Relaxed structures from a DFT study of these cases:
- MoCl5 adsorbed on a full inhibitor layer of diethyl disulfide (bound by Et2S2 → 2 C2H5S*; 2.6 per nm²) on bare Mo(110)
- the reaction MoCl5 → MoCl4* + Cl* at a full inhibitor layer of diethyl disulfide (bound by Et2S2 → 2 C2H5S*; 2.6 per nm²) on bare Mo(110)
- MoCl5 adsorbed on a full inhibitor layer of diethyl disulfide (bound by Et2S2 → 2 C2H5S*; 2.6 per nm²), less one molecule per cell, on bare Mo(110)
- the reaction MoCl5 → MoCl4* + Cl* at a full inhibitor layer of diethyl disulfide (bound by Et2S2 → 2 C2H5S*; 2.6 per nm²), less one molecule per cell, on bare Mo(110)

They can include metastable forms and reference structures, such as a clean host or a free molecule. Learned potentials proposed many of the starting structures, and made any amorphous part.

A slab (C16Cl5H40Mo89S8, net moment 2 μB), relaxed in r2SCAN+rVV10 with the first 44 atoms held:
158
Lattice="12.9631 0 0 -6.1003 11.8623 0 0 0 27.5" pbc="T T F"
Mo 6.482 0 6
Mo 9.15 0.539 6
Mo 11.819 1.078 6
Mo 1.525 1.618 6
Mo 4.194 2.157 6
Mo 6.863 2.696 6
Mo 9.532 3.235 6
Mo -0.762 3.774 6
Mo 1.906 4.314 6
Mo 4.575 4.853 6
Mo 7.244 5.392 6
Mo -3.05 5.931 6
Mo -0.381 6.47 6
Mo 2.288 7.01 6
Mo 4.957 7.549 6
Mo 7.625 8.088 6
Mo -2.669 8.627 6
Mo 0 9.166 6
Mo 2.669 9.706 6
Mo 5.338 10.245 6
Mo -4.957 10.784 6
Mo -2.288 11.323 6
Mo 0 0 8.223
Mo 2.669 0.539 8.223
Mo 5.338 1.078 8.223
Mo 8.007 1.618 8.223
Mo 10.676 2.157 8.223
Mo 0.381 2.696 8.223
Mo 3.05 3.235 8.223
Mo 5.719 3.774 8.223
Mo 8.388 4.314 8.223
Mo -1.906 4.853 8.223
Mo 0.763 5.392 8.223
Mo 3.431 5.931 8.223
Mo 6.1 6.47 8.223
Mo 8.769 7.01 8.223
Mo -1.525 7.549 8.223
Mo 1.144 8.088 8.223
Mo 3.813 8.627 8.223
Mo 6.482 9.166 8.223
Mo -3.813 9.706 8.223
Mo -1.144 10.245 8.223
Mo 1.525 10.784 8.223
Mo 4.194 11.323 8.223
Mo 6.479 0.01 10.44
Mo 1.523 1.621 10.447
Mo 4.177 2.175 10.418
Mo -0.765 3.777 10.391
Mo 4.596 4.841 10.435
Mo 2.29 7 10.437
Mo 4.95 7.553 10.431
Mo -0.02 9.184 10.415
Mo 2.69 9.673 10.417
Mo 5.329 10.237 10.446
Mo 9.141 0.531 10.487
Mo 11.816 1.092 10.454
Mo 6.866 2.692 10.459
Mo 9.534 3.224 10.458
Mo 1.894 4.318 10.466
Mo 7.255 5.393 10.467
Mo 9.904 5.928 10.463
Mo -0.382 6.47 10.479
Mo 7.626 8.107 10.458
Mo -2.652 8.639 10.486
Mo -4.967 10.788 10.466
Mo -2.296 11.286 10.48
Mo 1.51 10.705 12.536
Mo 2.669 0.599 12.586
Mo 5.328 1.118 12.571
Mo 10.751 2.214 12.593
Mo 0.383 2.688 12.638
Mo 3.092 3.288 12.646
Mo 8.355 4.26 12.649
Mo -1.927 4.841 12.631
Mo 0.739 5.354 12.603
Mo 3.436 5.903 12.584
Mo 6.157 6.467 12.633
Mo 8.792 7.037 12.625
Mo -1.465 7.58 12.637
Mo 1.122 8.085 12.587
Mo 6.406 9.096 12.614
Mo 4.133 11.281 12.639
Mo 6.857 11.848 12.598
Mo 5.679 3.736 12.65
Mo 3.819 8.636 12.655
Mo 8.02 1.575 12.764
Mo -3.807 9.714 12.834
Mo -1.118 10.296 12.794
S 6.547 0.006 14.329
S 9.804 1.015 14.434
S 1.92 2.052 14.398
S 6.813 4.972 14.43
S -2.646 6.305 14.403
S 2.518 7.257 14.359
S 7.351 10.321 14.416
S -2.333 9.643 14.808
H 10.911 3.552 15.677
H 6.354 7.823 15.815
H -3.611 11.4 15.828
H -1.908 11.812 15.785
H 2.774 9.777 15.876
H 11.592 1.178 15.959
H 4.403 5.544 16.002
H -0.275 5.726 16.026
H -0.376 7.489 15.991
H 8.101 8.005 15.972
H 1.12 9.17 16.002
C -2.612 11.016 16.028
C 10.545 1.464 16.069
H 4.604 3.803 16.052
C 6.828 0.08 16.166
H 7.201 2.176 16.155
C 2.014 2.287 16.232
H 1.916 4.439 16.157
C 6.442 4.907 16.247
C -2.274 6.515 16.207
C 2.641 7.661 16.167
C 6.991 9.84 16.164
H 0.348 3.634 16.341
H 5.967 10.187 16.325
H 1.766 11.641 16.298
C 10.38 2.926 16.399
H 9.328 3.222 16.389
H 3.693 7.552 16.428
C 7.14 8.354 16.359
C 2.133 9.059 16.395
H 3.072 2.208 16.487
C 4.961 4.74 16.484
C -0.787 6.59 16.453
H -2.786 7.431 16.5
H 5.536 1.763 16.58
C 1.398 3.604 16.636
H 6.828 5.843 16.647
H 0.083 11.183 16.603
H 1.48 1.439 16.667
C 6.579 1.464 16.698
H 7.034 4.088 16.651
H -2.745 5.659 16.693
H 2.058 6.898 16.687
H 10.072 0.818 16.813
H -5.305 10.42 16.802
H 10.775 3.103 17.404
H 7.073 8.13 17.426
C -2.473 10.501 17.446
H -0.587 6.619 17.528
H 2.145 9.302 17.46
H 4.744 4.753 17.556
H -1.493 10.053 17.623
H 1.453 3.725 17.72
H -3.231 9.75 17.679
H 6.845 1.5 17.758
H -2.609 11.317 18.161
Cl 12.544 0.684 18.542
Cl 4.658 8.81 18.704
Cl 3.262 11.751 19.053
Mo 5.414 10.779 19.596
Cl 7.559 9.775 19.836
Cl 5.086 11.021 21.789

A slab (C16Cl5H40Mo89S8, net moment 2 μB), relaxed in r2SCAN+rVV10 with the first 44 atoms held:
158
Lattice="12.9631 0 0 -6.1003 11.8623 0 0 0 27.5" pbc="T T F"
Mo 6.482 0 6
Mo 9.15 0.539 6
Mo 11.819 1.078 6
Mo 1.525 1.618 6
Mo 4.194 2.157 6
Mo 6.863 2.696 6
Mo 9.532 3.235 6
Mo -0.762 3.774 6
Mo 1.906 4.314 6
Mo 4.575 4.853 6
Mo 7.244 5.392 6
Mo -3.05 5.931 6
Mo -0.381 6.47 6
Mo 2.288 7.01 6
Mo 4.957 7.549 6
Mo 7.625 8.088 6
Mo -2.669 8.627 6
Mo 0 9.166 6
Mo 2.669 9.706 6
Mo 5.338 10.245 6
Mo -4.957 10.784 6
Mo -2.288 11.323 6
Mo 0 0 8.223
Mo 2.669 0.539 8.223
Mo 5.338 1.078 8.223
Mo 8.007 1.618 8.223
Mo 10.676 2.157 8.223
Mo 0.381 2.696 8.223
Mo 3.05 3.235 8.223
Mo 5.719 3.774 8.223
Mo 8.388 4.314 8.223
Mo -1.906 4.853 8.223
Mo 0.763 5.392 8.223
Mo 3.431 5.931 8.223
Mo 6.1 6.47 8.223
Mo 8.769 7.01 8.223
Mo -1.525 7.549 8.223
Mo 1.144 8.088 8.223
Mo 3.813 8.627 8.223
Mo 6.482 9.166 8.223
Mo -3.813 9.706 8.223
Mo -1.144 10.245 8.223
Mo 1.525 10.784 8.223
Mo 4.194 11.323 8.223
Mo 6.483 0.006 10.439
Mo 1.524 1.618 10.449
Mo 4.181 2.171 10.413
Mo -0.758 3.762 10.39
Mo 4.605 4.849 10.429
Mo 9.91 5.924 10.443
Mo 2.284 6.996 10.449
Mo 4.953 7.547 10.437
Mo 7.622 8.117 10.442
Mo -0.015 9.188 10.426
Mo 2.695 9.665 10.415
Mo 5.324 10.234 10.443
Mo 9.139 0.535 10.494
Mo 11.808 1.092 10.454
Mo 6.878 2.695 10.471
Mo 9.524 3.234 10.482
Mo 1.9 4.318 10.459
Mo 7.258 5.392 10.475
Mo -0.386 6.475 10.481
Mo -2.645 8.642 10.477
Mo -4.969 10.791 10.46
Mo -2.298 11.291 10.486
Mo 1.523 10.687 12.545
Mo 2.67 0.604 12.601
Mo 5.332 1.126 12.564
Mo 10.746 2.207 12.618
Mo 0.382 2.691 12.642
Mo 3.101 3.279 12.603
Mo 5.694 3.753 12.623
Mo -1.911 4.829 12.609
Mo 0.721 5.352 12.621
Mo 3.443 5.916 12.594
Mo 8.775 7.047 12.554
Mo -1.501 7.57 12.64
Mo 1.143 8.092 12.6
Mo 3.828 8.665 12.649
Mo 6.41 9.089 12.603
Mo 4.133 11.28 12.638
Mo 6.859 11.847 12.582
Mo 8.364 4.293 12.712
Mo 6.128 6.469 12.657
Mo 8.025 1.591 12.757
Mo -3.796 9.722 12.819
Mo -1.116 10.288 12.786
S -2.844 6.171 14.343
S 1.971 6.67 14.346
S 0.426 11.83 14.309
S 1.953 2.116 14.422
S 7.373 10.317 14.39
S 9.833 0.958 14.474
S 6.664 4.975 14.505
S -2.324 9.57 14.786
H 11.549 1.982 15.796
H -3.562 11.372 15.804
H -1.848 11.715 15.777
H 6.576 7.825 15.905
H 5.336 3.593 15.962
H 2.711 3.719 16.039
H -0.306 7.477 15.952
C -2.581 10.946 16.014
C 10.787 1.248 16.053
C 2.391 2.681 16.141
C 5.74 4.597 16.084
H 4.92 5.318 16.089
H 8.312 8.117 16.124
C 0.709 11.698 16.129
H 11.258 0.284 16.249
H 10.869 4.046 16.227
H -0.788 5.224 16.224
C -2.76 6.087 16.192
C 1.66 6.603 16.169
C 7.086 9.895 16.157
H 1.76 11.414 16.206
H 6.045 10.171 16.321
H 7.037 1.951 16.419
H 3.252 2.074 16.426
H 1.37 5.572 16.383
C 7.314 8.431 16.436
H 0.978 8.623 16.356
Cl 3.656 9.565 16.384
H 9.18 5.876 16.507
H -2.48 7.089 16.521
C 0.604 7.615 16.539
H 0.11 10.848 16.452
C -1.785 5.016 16.615
H 2.624 6.818 16.63
H -5.233 10.55 16.745
C 6.476 1.119 16.847
H 5.412 1.357 16.779
H 0.37 3.107 16.758
H 9.301 2.551 16.931
C 1.227 2.52 17.094
H 0.914 1.476 17.169
C 9.9 1.677 17.196
H 7.5 4.071 17.226
C 6.631 4.728 17.298
H 6.977 5.755 17.421
C -2.461 10.431 17.434
H 9.233 0.869 17.499
H 7.201 8.253 17.51
H 0.363 7.527 17.602
H -1.488 9.969 17.619
H -1.732 4.96 17.706
H -3.228 9.684 17.651
H 6.739 1.027 17.903
H 10.518 1.936 18.059
H 1.508 2.866 18.092
H -2.582 11.251 18.148
H 6.077 4.457 18.2
Cl 4.365 7.145 18.517
Mo 3.786 9.328 18.862
Cl 5.441 10.881 18.914
Cl 1.637 10.082 18.959
Cl 3.856 9.04 21.166

A slab (C16H40Mo88S8), relaxed in r2SCAN+rVV10 with the first 44 atoms held:
152
Lattice="12.9631 0 0 -6.1003 11.8623 0 0 0 25" pbc="T T F"
Mo 6.482 0 6
Mo 9.15 0.539 6
Mo 11.819 1.078 6
Mo 1.525 1.618 6
Mo 4.194 2.157 6
Mo 6.863 2.696 6
Mo 9.532 3.235 6
Mo -0.762 3.774 6
Mo 1.906 4.314 6
Mo 4.575 4.853 6
Mo 7.244 5.392 6
Mo -3.05 5.931 6
Mo -0.381 6.47 6
Mo 2.288 7.01 6
Mo 4.957 7.549 6
Mo 7.625 8.088 6
Mo -2.669 8.627 6
Mo 0 9.166 6
Mo 2.669 9.706 6
Mo 5.338 10.245 6
Mo -4.957 10.784 6
Mo -2.288 11.323 6
Mo 0 0 8.223
Mo 2.669 0.539 8.223
Mo 5.338 1.078 8.223
Mo 8.007 1.618 8.223
Mo 10.676 2.157 8.223
Mo 0.381 2.696 8.223
Mo 3.05 3.235 8.223
Mo 5.719 3.774 8.223
Mo 8.388 4.314 8.223
Mo -1.906 4.853 8.223
Mo 0.763 5.392 8.223
Mo 3.431 5.931 8.223
Mo 6.1 6.47 8.223
Mo 8.769 7.01 8.223
Mo -1.525 7.549 8.223
Mo 1.144 8.088 8.223
Mo 3.813 8.627 8.223
Mo 6.482 9.166 8.223
Mo -3.813 9.706 8.223
Mo -1.144 10.245 8.223
Mo 1.525 10.784 8.223
Mo 4.194 11.323 8.223
Mo 6.481 0.004 10.44
Mo 1.523 1.618 10.45
Mo 4.184 2.17 10.417
Mo -0.762 3.765 10.399
Mo 4.605 4.848 10.429
Mo 9.91 5.925 10.45
Mo 2.28 6.992 10.443
Mo 4.954 7.547 10.434
Mo 7.625 8.114 10.445
Mo -0.013 9.188 10.428
Mo 2.692 9.666 10.414
Mo 5.327 10.237 10.441
Mo 9.136 0.533 10.487
Mo 11.806 1.094 10.454
Mo 6.878 2.695 10.471
Mo 9.531 3.234 10.477
Mo 1.899 4.318 10.462
Mo 7.261 5.395 10.471
Mo -0.386 6.474 10.481
Mo -2.649 8.645 10.483
Mo -4.966 10.788 10.462
Mo -2.297 11.292 10.491
Mo 2.663 0.603 12.6
Mo 5.336 1.128 12.565
Mo 10.728 2.192 12.616
Mo 0.373 2.693 12.643
Mo 3.101 3.278 12.602
Mo 5.69 3.756 12.621
Mo -1.926 4.832 12.627
Mo 0.718 5.347 12.625
Mo 3.444 5.919 12.595
Mo 8.787 7.047 12.577
Mo -1.488 7.576 12.636
Mo 1.146 8.093 12.611
Mo 3.831 8.662 12.614
Mo 6.415 9.098 12.611
Mo 1.529 10.691 12.557
Mo 4.141 11.277 12.637
Mo 6.861 11.852 12.576
Mo 8.021 1.595 12.726
Mo 8.358 4.284 12.682
Mo 6.132 6.474 12.654
Mo -3.799 9.72 12.835
Mo -1.126 10.289 12.795
S 0.431 11.835 14.317
S 1.949 2.127 14.421
S -2.76 6.253 14.364
S 1.995 6.672 14.354
S 7.333 10.35 14.414
S 9.846 0.936 14.526
S 6.711 4.978 14.488
S -2.335 9.637 14.832
H 11.34 2.457 15.658
H 11.872 0.783 15.784
H 6.505 7.828 15.82
H -3.617 11.454 15.772
H -1.902 11.819 15.78
C 11.012 1.446 15.897
H 5.457 3.542 15.962
H 2.694 3.791 15.984
C -2.635 11.044 16.009
C 2.418 2.744 16.117
C 5.822 4.562 16.076
H 4.966 5.239 16.092
H -0.713 5.322 16.119
C 0.763 11.694 16.14
C -2.627 6.305 16.214
C 1.849 6.723 16.212
H -0.026 7.794 16.153
C 6.851 9.926 16.155
H 5.79 10.182 16.206
H 1.811 11.39 16.182
H 8.158 8.217 16.288
H 1.392 8.82 16.286
H 7.192 1.936 16.389
H 3.31 2.177 16.391
H -2.345 7.334 16.449
H 1.46 5.752 16.524
C 7.11 8.47 16.465
H 0.133 10.876 16.489
H -2.039 4.272 16.605
H 9.325 6.117 16.579
H 2.871 6.834 16.58
C 0.958 7.876 16.618
C -1.633 5.279 16.707
H 5.56 1.414 16.823
H 0.397 3.104 16.775
H 7.416 10.6 16.804
C 6.615 1.136 16.857
C 1.284 2.559 17.102
H 1.014 1.505 17.198
H 7.628 4.113 17.174
C 10.359 1.351 17.258
H 9.5 2.022 17.33
C 6.73 4.727 17.276
H 7.044 5.766 17.389
C -2.553 10.562 17.444
H 10.012 0.335 17.464
H 6.867 8.26 17.511
H -3.314 9.804 17.648
H 0.835 7.905 17.705
H -1.581 10.113 17.665
H -1.388 5.45 17.759
H 6.915 1.06 17.906
H 11.072 1.632 18.039
H 1.569 2.93 18.091
H -2.708 11.392 18.14
H 6.215 4.424 18.192

A slab (C16H40Mo88S8), relaxed in r2SCAN+rVV10 with the first 44 atoms held:
152
Lattice="12.9631 0 0 -6.1003 11.8623 0 0 0 25" pbc="T T F"
Mo 6.482 0 6
Mo 9.15 0.539 6
Mo 11.819 1.078 6
Mo 1.525 1.618 6
Mo 4.194 2.157 6
Mo 6.863 2.696 6
Mo 9.532 3.235 6
Mo -0.762 3.774 6
Mo 1.906 4.314 6
Mo 4.575 4.853 6
Mo 7.244 5.392 6
Mo -3.05 5.931 6
Mo -0.381 6.47 6
Mo 2.288 7.01 6
Mo 4.957 7.549 6
Mo 7.625 8.088 6
Mo -2.669 8.627 6
Mo 0 9.166 6
Mo 2.669 9.706 6
Mo 5.338 10.245 6
Mo -4.957 10.784 6
Mo -2.288 11.323 6
Mo 0 0 8.223
Mo 2.669 0.539 8.223
Mo 5.338 1.078 8.223
Mo 8.007 1.618 8.223
Mo 10.676 2.157 8.223
Mo 0.381 2.696 8.223
Mo 3.05 3.235 8.223
Mo 5.719 3.774 8.223
Mo 8.388 4.314 8.223
Mo -1.906 4.853 8.223
Mo 0.763 5.392 8.223
Mo 3.431 5.931 8.223
Mo 6.1 6.47 8.223
Mo 8.769 7.01 8.223
Mo -1.525 7.549 8.223
Mo 1.144 8.088 8.223
Mo 3.813 8.627 8.223
Mo 6.482 9.166 8.223
Mo -3.813 9.706 8.223
Mo -1.144 10.245 8.223
Mo 1.525 10.784 8.223
Mo 4.194 11.323 8.223
Mo 6.478 0.006 10.439
Mo 1.523 1.621 10.446
Mo 4.177 2.178 10.42
Mo -0.774 3.773 10.395
Mo 4.592 4.844 10.442
Mo 2.29 7.002 10.441
Mo 4.952 7.553 10.431
Mo -0.015 9.179 10.423
Mo 2.689 9.674 10.416
Mo 5.334 10.24 10.441
Mo 9.139 0.532 10.482
Mo 11.814 1.094 10.452
Mo 6.865 2.691 10.46
Mo 9.534 3.223 10.455
Mo 1.893 4.318 10.466
Mo 7.255 5.394 10.466
Mo 9.903 5.929 10.465
Mo -0.383 6.471 10.476
Mo 7.628 8.104 10.459
Mo -2.656 8.641 10.49
Mo -4.963 10.787 10.464
Mo -2.294 11.288 10.482
Mo 1.515 10.707 12.531
Mo 2.667 0.603 12.583
Mo 5.326 1.124 12.568
Mo 10.738 2.206 12.61
Mo 0.374 2.684 12.639
Mo 3.092 3.298 12.648
Mo 8.352 4.255 12.63
Mo -1.938 4.836 12.639
Mo 0.731 5.345 12.577
Mo 3.422 5.918 12.602
Mo 6.159 6.47 12.629
Mo 8.802 7.033 12.638
Mo -1.452 7.578 12.629
Mo 1.136 8.077 12.61
Mo 3.838 8.649 12.643
Mo 6.418 9.104 12.617
Mo 4.142 11.286 12.634
Mo 6.854 11.85 12.588
Mo 8.02 1.58 12.744
Mo 5.674 3.746 12.66
Mo -3.804 9.707 12.829
Mo -1.128 10.29 12.798
S 0.421 11.849 14.31
S 1.913 2.069 14.395
S 6.839 4.991 14.425
S -2.6 6.33 14.412
S 2.612 7.346 14.389
S 7.326 10.355 14.428
S 9.812 0.985 14.473
S -2.351 9.671 14.836
H 10.909 3.498 15.687
H 6.337 7.887 15.733
H 4.134 0.015 15.755
H 3.001 9.895 15.829
H -3.667 11.457 15.761
H -0.118 5.963 15.939
H -0.377 7.705 15.937
H 11.676 1.145 15.953
H 7.015 2.224 16.049
H 4.638 3.795 16.008
H 2.002 4.535 16.017
H 4.399 5.525 15.97
C -2.672 11.082 15.994
C 6.771 0.111 16.149
C 10.625 1.409 16.098
C 6.771 9.944 16.149
C 1.981 2.392 16.223
H 0.393 3.833 16.195
C 6.448 4.934 16.243
C -2.173 6.561 16.206
C 2.914 7.777 16.176
H 1.39 9.29 16.199
H 5.725 10.263 16.171
H 3.986 7.652 16.333
H 7.971 8.159 16.326
H 1.723 11.732 16.292
C 10.443 2.867 16.449
C -0.689 6.768 16.403
C 6.93 8.472 16.442
C 2.447 9.184 16.45
H 5.38 1.729 16.468
H 3.026 2.272 16.517
H 9.383 3.134 16.494
C 1.428 3.762 16.535
C 4.967 4.733 16.459
H -2.752 7.428 16.526
C 6.435 1.5 16.624
H 6.807 5.884 16.64
H 0.057 11.192 16.598
H 1.393 1.594 16.685
H 7.053 4.133 16.665
H -2.547 5.664 16.704
H 10.183 0.741 16.843
H 2.373 7.031 16.765
H 7.353 10.576 16.825
H 10.897 3.086 17.421
C -2.572 10.614 17.433
H 4.723 4.726 17.526
H -0.446 6.799 17.471
H 6.604 8.246 17.462
H 2.585 9.443 17.504
H 1.457 3.959 17.611
H -1.598 10.169 17.648
H 6.666 1.617 17.687
H -3.328 9.855 17.651
H -2.724 11.45 18.123

A slab (C16Cl5H40Mo89S8, net moment 0.2 μB), relaxed in r2SCAN+rVV10 with the first 44 atoms held:
158
Lattice="12.9631 0 0 -6.1003 11.8623 0 0 0 27.5" pbc="T T F"
Mo 6.482 0 6
Mo 9.15 0.539 6
Mo 11.819 1.078 6
Mo 1.525 1.618 6
Mo 4.194 2.157 6
Mo 6.863 2.696 6
Mo 9.532 3.235 6
Mo -0.762 3.774 6
Mo 1.906 4.314 6
Mo 4.575 4.853 6
Mo 7.244 5.392 6
Mo -3.05 5.931 6
Mo -0.381 6.47 6
Mo 2.288 7.01 6
Mo 4.957 7.549 6
Mo 7.625 8.088 6
Mo -2.669 8.627 6
Mo 0 9.166 6
Mo 2.669 9.706 6
Mo 5.338 10.245 6
Mo -4.957 10.784 6
Mo -2.288 11.323 6
Mo 0 0 8.223
Mo 2.669 0.539 8.223
Mo 5.338 1.078 8.223
Mo 8.007 1.618 8.223
Mo 10.676 2.157 8.223
Mo 0.381 2.696 8.223
Mo 3.05 3.235 8.223
Mo 5.719 3.774 8.223
Mo 8.388 4.314 8.223
Mo -1.906 4.853 8.223
Mo 0.763 5.392 8.223
Mo 3.431 5.931 8.223
Mo 6.1 6.47 8.223
Mo 8.769 7.01 8.223
Mo -1.525 7.549 8.223
Mo 1.144 8.088 8.223
Mo 3.813 8.627 8.223
Mo 6.482 9.166 8.223
Mo -3.813 9.706 8.223
Mo -1.144 10.245 8.223
Mo 1.525 10.784 8.223
Mo 4.194 11.323 8.223
Mo 6.475 0.002 10.442
Mo 11.819 1.086 10.449
Mo 1.525 1.612 10.446
Mo 4.169 2.168 10.407
Mo 6.87 2.685 10.448
Mo -0.764 3.777 10.402
Mo 4.586 4.854 10.449
Mo 7.26 5.367 10.435
Mo 9.902 5.931 10.428
Mo 2.301 7.02 10.43
Mo 4.988 7.539 10.446
Mo 2.685 9.691 10.401
Mo 9.139 0.525 10.521
Mo 9.535 3.229 10.452
Mo 1.896 4.307 10.493
Mo -0.384 6.473 10.497
Mo 7.587 8.09 10.451
Mo -2.675 8.648 10.494
Mo -0.007 9.171 10.463
Mo 5.347 10.263 10.465
Mo -4.979 10.778 10.458
Mo -2.284 11.295 10.45
Mo 0.799 5.419 12.542
Mo 3.769 8.641 12.539
Mo 2.65 0.573 12.562
Mo 5.311 1.095 12.55
Mo 10.699 2.196 12.557
Mo 5.661 3.694 12.55
Mo 8.379 4.269 12.61
Mo 3.465 5.926 12.647
Mo 8.785 7.014 12.554
Mo -1.507 7.573 12.623
Mo 1.521 10.663 12.613
Mo 6.853 11.851 12.631
Mo 7.974 1.576 12.749
Mo 0.344 2.655 12.704
Mo 3.079 3.253 12.713
Mo -1.976 4.837 12.696
Mo 1.13 8.062 12.687
Mo -3.79 9.695 12.672
Mo -1.147 10.311 12.744
Mo 4.18 11.366 12.697
Mo 6.18 6.431 12.753
Mo 6.478 9.161 12.781
S 1.935 1.907 14.445
S 6.79 4.705 14.395
S -2.816 6.391 14.404
S 0.365 11.855 14.36
S 9.747 1.218 14.491
Cl -0.268 4.346 14.507
Cl 3.072 9.941 14.638
Mo 3.081 7.438 14.738
S 5.548 7.778 14.659
S -2.436 9.601 14.729
S 7.094 10.637 14.688
Cl 3.164 4.973 14.994
Cl 0.651 7.64 15.079
H 5.114 2.656 15.675
H 9.955 3.917 15.651
H 7.376 6.75 15.746
H -3.822 11.158 15.828
H 5.099 11.425 15.761
H -2.174 11.773 15.755
H 11.534 1.958 15.881
H 7.456 8.493 15.865
C 6.814 7.629 16.046
C -2.777 10.898 15.99
C 10.465 1.881 16.081
H 6.778 2.318 16.093
C 6.267 4.401 16.149
C 5.875 10.742 16.085
H 5.412 9.765 16.215
H 0.227 10.337 16.177
C 0.406 11.414 16.193
C 2.208 2.127 16.291
C 5.926 2.947 16.345
H 5.413 5.057 16.309
C -3.014 6.567 16.25
H -3.474 7.55 16.349
H 3.228 2.498 16.37
C 9.853 3.202 16.467
H 9.211 5.803 16.502
H 5.633 0.059 16.595
H 2.175 1.109 16.674
H 8.791 3.095 16.694
H 1.323 4.059 16.746
H 2.51 11.195 16.705
H 10.294 1.114 16.838
H 7.099 4.724 16.779
H 7.972 0.967 16.949
H 0.203 2.697 16.899
H -1.192 5.55 16.865
H -1.109 7.308 16.938
C 1.236 3.015 17.038
C 1.636 11.769 16.999
C -1.762 6.451 17.088
H 0.126 0.343 17.234
Cl 3.156 7.699 17.199
H 5.635 2.756 17.383
H 10.354 3.601 17.354
C -2.57 10.362 17.393
C 6.564 11.206 17.351
C 6.376 7.553 17.49
H -3.266 9.544 17.598
H -1.56 9.98 17.551
H 7.37 10.527 17.64
H 5.712 6.715 17.689
H 5.859 8.449 17.824
H 1.42 11.525 18.044
H 1.465 2.941 18.106
H -2.051 6.421 18.143
H 7.28 7.432 18.099
H -2.757 11.147 18.134
H 5.847 11.239 18.177

A slab (C12Cl5H30Mo89S6, net moment 1 μB), relaxed in r2SCAN+rVV10 with the first 44 atoms held:
142
Lattice="12.9631 0 0 -6.1003 11.8623 0 0 0 25" pbc="T T F"
Mo 6.482 0 6
Mo 9.15 0.539 6
Mo 11.819 1.078 6
Mo 1.525 1.618 6
Mo 4.194 2.157 6
Mo 6.863 2.696 6
Mo 9.532 3.235 6
Mo -0.762 3.774 6
Mo 1.906 4.314 6
Mo 4.575 4.853 6
Mo 7.244 5.392 6
Mo -3.05 5.931 6
Mo -0.381 6.47 6
Mo 2.288 7.01 6
Mo 4.957 7.549 6
Mo 7.625 8.088 6
Mo -2.669 8.627 6
Mo 0 9.166 6
Mo 2.669 9.706 6
Mo 5.338 10.245 6
Mo -4.957 10.784 6
Mo -2.288 11.323 6
Mo 0 0 8.223
Mo 2.669 0.539 8.223
Mo 5.338 1.078 8.223
Mo 8.007 1.618 8.223
Mo 10.676 2.157 8.223
Mo 0.381 2.696 8.223
Mo 3.05 3.235 8.223
Mo 5.719 3.774 8.223
Mo 8.388 4.314 8.223
Mo -1.906 4.853 8.223
Mo 0.763 5.392 8.223
Mo 3.431 5.931 8.223
Mo 6.1 6.47 8.223
Mo 8.769 7.01 8.223
Mo -1.525 7.549 8.223
Mo 1.144 8.088 8.223
Mo 3.813 8.627 8.223
Mo 6.482 9.166 8.223
Mo -3.813 9.706 8.223
Mo -1.144 10.245 8.223
Mo 1.525 10.784 8.223
Mo 4.194 11.323 8.223
Mo 6.477 0 10.439
Mo 11.821 1.098 10.427
Mo 9.521 3.245 10.364
Mo -0.772 3.767 10.423
Mo 4.593 4.832 10.426
Mo 7.229 5.402 10.444
Mo 2.291 7.003 10.427
Mo 4.937 7.564 10.437
Mo 0.004 9.193 10.428
Mo 2.696 9.692 10.448
Mo -4.926 10.763 10.448
Mo 9.148 0.514 10.457
Mo 1.508 1.596 10.512
Mo 4.177 2.16 10.468
Mo 6.844 2.679 10.465
Mo 1.874 4.302 10.491
Mo -3.059 5.947 10.481
Mo -0.376 6.455 10.473
Mo 7.613 8.081 10.456
Mo -2.645 8.618 10.456
Mo 5.35 10.262 10.496
Mo -2.266 11.329 10.469
Mo 10.619 2.208 12.474
Mo 8.385 4.265 12.512
Mo 7.983 1.614 12.65
Mo 3.105 3.319 12.602
Mo 0.725 5.338 12.615
Mo 3.418 5.921 12.594
Mo 6.103 6.48 12.594
Mo -1.452 7.6 12.6
Mo 1.113 8.056 12.569
Mo 3.826 8.614 12.632
Mo -3.793 9.73 12.572
Mo 1.541 10.768 12.628
Mo 2.652 0.582 12.662
Mo 5.333 1.105 12.696
Mo 5.708 3.785 12.695
Mo -1.919 4.855 12.653
Mo 8.794 6.96 12.715
Mo 6.43 9.056 12.659
Mo -1.091 10.284 12.749
Mo 4.205 11.339 12.689
Mo 6.876 11.743 12.698
Mo 0.351 2.654 12.795
S 11.767 1.257 14.295
S 7.138 5.187 14.34
S 2.057 2.186 14.445
S -2.468 6.431 14.447
S 2.512 7.248 14.376
S 7.677 10.202 14.385
Cl 2.969 10.573 14.778
Mo 0.689 11.811 14.875
Cl 5.13 1.654 15.085
Cl 8.319 1.851 15.087
Cl -1.123 10.139 15.196
H 4.911 6.759 15.941
H -0.015 7.535 15.872
H 4.833 8.513 15.875
H 10.541 3.346 15.952
H 3.416 4.343 15.964
H 1.688 4.657 16.04
C 11.541 1.445 16.123
H -0.117 5.782 16.081
H -0.679 3.474 16.169
C 7.438 5.239 16.182
C -2.005 6.806 16.207
C 2.921 7.555 16.168
C 7.544 10.486 16.205
C 2.212 2.584 16.251
H 8.464 4.885 16.284
H 10.645 0.867 16.359
H 7.397 6.3 16.431
C -0.514 6.74 16.425
C 4.416 7.633 16.371
H -2.403 7.801 16.399
H 2.4 8.475 16.435
H 6.474 10.499 16.424
H -4.995 11.48 16.367
C 11.398 2.911 16.469
C 2.49 4.051 16.465
H 12.409 0.984 16.591
H 3.01 1.941 16.622
H 1.265 2.277 16.699
H 2.471 6.719 16.706
H 7.957 8.426 16.693
H 6.568 3.349 16.758
H 5.435 4.708 16.802
H -2.549 6.076 16.811
H -3.598 9.5 16.763
C 6.467 4.408 16.987
C -4.665 9.425 16.972
Cl 0.99 11.551 17.282
H 4.65 7.681 17.438
H 11.252 3.019 17.547
H 2.573 4.272 17.533
H -0.284 6.853 17.488
H -4.816 9.556 18.045
H 6.673 4.55 18.051
